Relaxed crystal structures

CdMnO2 (R-3m), relaxed in r2SCAN+U:
{"group": "R-3m", "cell": {"a": 3.239, "c": 15.897}, "sites": [["Cd", "3a", 0, 0, 0], ["Mn", "3b", 0, 0, 0.5], ["O", "6c", 0, 0, 0.2438]]}

CdMn3O4 (R-3m), relaxed in r2SCAN+U:
{"group": "R-3m", "cell": {"a": 3.198, "c": 31.112}, "sites": [["Cd", "3a", 0, 0, 0], ["Mn", "3b", 0, 0, 0.5], ["Mn", "6c", 0, 0, 0.2472], ["O", "6c", 0, 0, 0.1265], ["O", "6c", 0, 0, 0.3797]]}

SrLaMnO4 (I4mm), relaxed in r2SCAN:
{"group": "I4mm", "cell": {"a": 3.858, "c": 12.645}, "sites": [["La", "2a", 0, 0, 0.357], ["Sr", "2a", 0, 0, 0.6411], ["Mn", "2a", 0, 0, 0.0024], ["O", "4b", 0, 0.5, 0.9951], ["O", "2a", 0, 0, 0.1719], ["O", "2a", 0, 0, 0.8338]]}
